Relaxed crystal structures

PbO (P42/mcm), relaxed in r2SCAN+rVV10:
{"group": "P4_2/mcm", "cell": {"a": 5.516, "c": 4.969}, "sites": [["Pb", "4i", 0.231, 0.231, 0], ["O", "4j", 0.1819, 0.1819, 0.5]]}

PbO (Ibam), relaxed in r2SCAN:
{"group": "Ibam", "cell": {"a": 24.696, "b": 5.654, "c": 4.719}, "sites": [["Pb", "8j", 0.1803, 0.2333, 0], ["Pb", "8j", 0.0705, 0.7335, 0], ["O", "8j", 0.094, 0.3467, 0], ["O", "8j", 0.1567, 0.8473, 0]]}
